Relaxed crystal structures

ZrTiRh (Amm2), relaxed in r2SCAN:
{"group": "Amm2", "cell": {"a": 8.452, "b": 5.493, "c": 9.093}, "sites": [["Zr", "4c", 0.2052, 0, 0], ["Zr", "4c", 0.3158, 0, 0.3334], ["Ti", "2a", 0, 0, 0.4972], ["Ti", "2b", 0.5, 0, 0.8085], ["Ti", "4d", 0, 0.2425, 0.2518], ["Rh", "4c", 0.2396, 0, 0.6654], ["Rh", "4e", 0.5, 0.2452, 0.06]]}

Ti2Rh5B5 (P3m1), relaxed in r2SCAN:
{"group": "P3m1", "cell": {"a": 3.022, "c": 16.954}, "sites": [["B", "1b", "1/3", "2/3", 0], ["B", "1c", "2/3", "1/3", 0], ["Ti", "1a", 0, 0, 0.0933], ["Rh", "1b", "1/3", "2/3", 0.2197], ["B", "1a", 0, 0, 0.2867], ["Rh", "1c", "2/3", "1/3", 0.362], ["B", "1a", 0, 0, 0.4401], ["Rh", "1b", "1/3", "2/3", 0.5033], ["Rh", "1c", "2/3", "1/3", 0.6415], ["B", "1a", 0, 0, 0.7094], ["Rh", "1b", "1/3", "2/3", 0.7812], ["Ti", "1a", 0, 0, 0.9066]]}

Rh2Ti2V2N3 (P-3m1), relaxed in r2SCAN:
{"group": "P-3m1", "cell": {"a": 2.893, "c": 13.474}, "sites": [["N", "1a", 0, 0, 0], ["Ti", "2d", "1/3", "2/3", 0.0954], ["N", "2d", "2/3", "1/3", 0.1854], ["V", "2c", 0, 0, 0.2671], ["Rh", "2d", "1/3", "2/3", 0.4153]]}

Rh4Ti6N5 (P-3m1), no spin, relaxed in r2SCAN:
{"group": "P-3m1", "cell": {"a": 2.919, "c": 22.808}, "sites": [["N", "1a", 0, 0, 0], ["Ti", "2d", "1/3", "2/3", 0.0535], ["N", "2d", "2/3", "1/3", 0.1089], ["Ti", "2c", 0, 0, 0.1641], ["N", "2d", "1/3", "2/3", 0.2184], ["Ti", "2d", "2/3", "1/3", 0.2706], ["Rh", "2c", 0, 0, 0.3593], ["Rh", "2d", "1/3", "2/3", 0.4559]]}

Ti2Ru2Rh2Al3 (I4/mmm), relaxed in r2SCAN:
{"group": "I4/mmm", "cell": {"a": 3.099, "c": 26.392}, "sites": [["Al", "2a", 0, 0, 0], ["Ru", "4e", 0, 0, 0.4428], ["Ti", "4e", 0, 0, 0.1093], ["Rh", "4e", 0, 0, 0.3279], ["Al", "4e", 0, 0, 0.2196]]}

Ti2Ru2Rh2Ga3 (I4/mmm), relaxed in r2SCAN:
{"group": "I4/mmm", "cell": {"a": 3.127, "c": 26.099}, "sites": [["Ga", "2a", 0, 0, 0], ["Ru", "4e", 0, 0, 0.4431], ["Ti", "4e", 0, 0, 0.1097], ["Rh", "4e", 0, 0, 0.3284], ["Ga", "4e", 0, 0, 0.2203]]}

Ti2Mo2Rh2C2N (P63mc), relaxed in r2SCAN:
{"group": "P6_3mc", "cell": {"a": 2.955, "c": 27.716}, "sites": [["Rh", "2b", "1/3", "2/3", 0.5384], ["Mo", "2b", "1/3", "2/3", 0.1159], ["C", "2a", 0, 0, 0.1594], ["Ti", "2b", "1/3", "2/3", 0.7036], ["N", "2b", "1/3", "2/3", 0.2499], ["Ti", "2a", 0, 0, 0.2964], ["C", "2b", "1/3", "2/3", 0.8404], ["Mo", "2b", "1/3", "2/3", 0.3842], ["Rh", "2a", 0, 0, 0.4601]]}

Ti2Mo2Rh2C2N (P63mc), no spin, relaxed in r2SCAN:
{"group": "P6_3mc", "cell": {"a": 2.948, "c": 27.684}, "sites": [["Rh", "2a", 0, 0, 0.0395], ["Mo", "2b", "1/3", "2/3", 0.1137], ["C", "2a", 0, 0, 0.1577], ["Ti", "2b", "1/3", "2/3", 0.7027], ["N", "2b", "1/3", "2/3", 0.2489], ["Ti", "2a", 0, 0, 0.2951], ["C", "2b", "1/3", "2/3", 0.8402], ["Mo", "2b", "1/3", "2/3", 0.384], ["Rh", "2b", "1/3", "2/3", 0.9593]]}

Ti2VMo2Rh3C4 (P63/mmc), relaxed in r2SCAN:
{"group": "P6_3/mmc", "cell": {"a": 2.934, "c": 36.86}, "sites": [["V", "2a", 0, 0, 0], ["C", "4f", "1/3", "2/3", 0.0324], ["Ti", "4f", "1/3", "2/3", 0.5671], ["C", "4e", 0, 0, 0.1026], ["Mo", "4f", "1/3", "2/3", 0.1359], ["Rh", "4e", 0, 0, 0.1925], ["Rh", "2c", "1/3", "2/3", 0.25]]}

Ti2MoReRh2C3 (P63mc), relaxed in r2SCAN:
{"group": "P6_3mc", "cell": {"a": 2.938, "c": 27.915}, "sites": [["Rh", "2a", 0, 0, 0.0388], ["Re", "2b", "1/3", "2/3", 0.1114], ["C", "2a", 0, 0, 0.1547], ["Ti", "2b", "1/3", "2/3", 0.7029], ["C", "2b", "1/3", "2/3", 0.2474], ["Ti", "2a", 0, 0, 0.2939], ["C", "2b", "1/3", "2/3", 0.8403], ["Mo", "2b", "1/3", "2/3", 0.384], ["Rh", "2b", "1/3", "2/3", 0.9592]]}

Ti2Re2Rh2AlSi2 (I4/mmm), relaxed in r2SCAN:
{"group": "I4/mmm", "cell": {"a": 3.133, "c": 25.534}, "sites": [["Al", "2a", 0, 0, 0], ["Rh", "4e", 0, 0, 0.4435], ["Ti", "4e", 0, 0, 0.1132], ["Re", "4e", 0, 0, 0.3232], ["Si", "4e", 0, 0, 0.2227]]}

ReSi2 (I4/mmm), no spin, relaxed in r2SCAN:
{"group": "I4/mmm", "cell": {"a": 3.174, "c": 7.77}, "sites": [["Re", "2a", 0, 0, 0], ["Si", "4e", 0, 0, 0.3315]]}

Rh2Ti2V2N3 (P-3m1), relaxed in OFR2:
{"group": "P-3m1", "cell": {"a": 2.879, "c": 13.446}, "sites": [["N", "1a", 0, 0, 0], ["Ti", "2d", "1/3", "2/3", 0.0955], ["N", "2d", "2/3", "1/3", 0.1862], ["V", "2c", 0, 0, 0.2669], ["Rh", "2d", "1/3", "2/3", 0.4156]]}

Ti2MoReRh2C3 (R3m), relaxed in r2SCAN:
{"group": "R3m", "cell": {"a": 2.952, "c": 41.476}, "sites": [["Rh", "3a", 0, 0, 0.6667], ["Re", "3a", 0, 0, 0.0491], ["C", "3a", 0, 0, 0.7449], ["Ti", "3a", 0, 0, 0.4432], ["C", "3a", 0, 0, 0.1405], ["Mo", "3a", 0, 0, 0.8391], ["C", "3a", 0, 0, 0.2042], ["Ti", "3a", 0, 0, 0.5669], ["Rh", "3a", 0, 0, 0.9472]]}
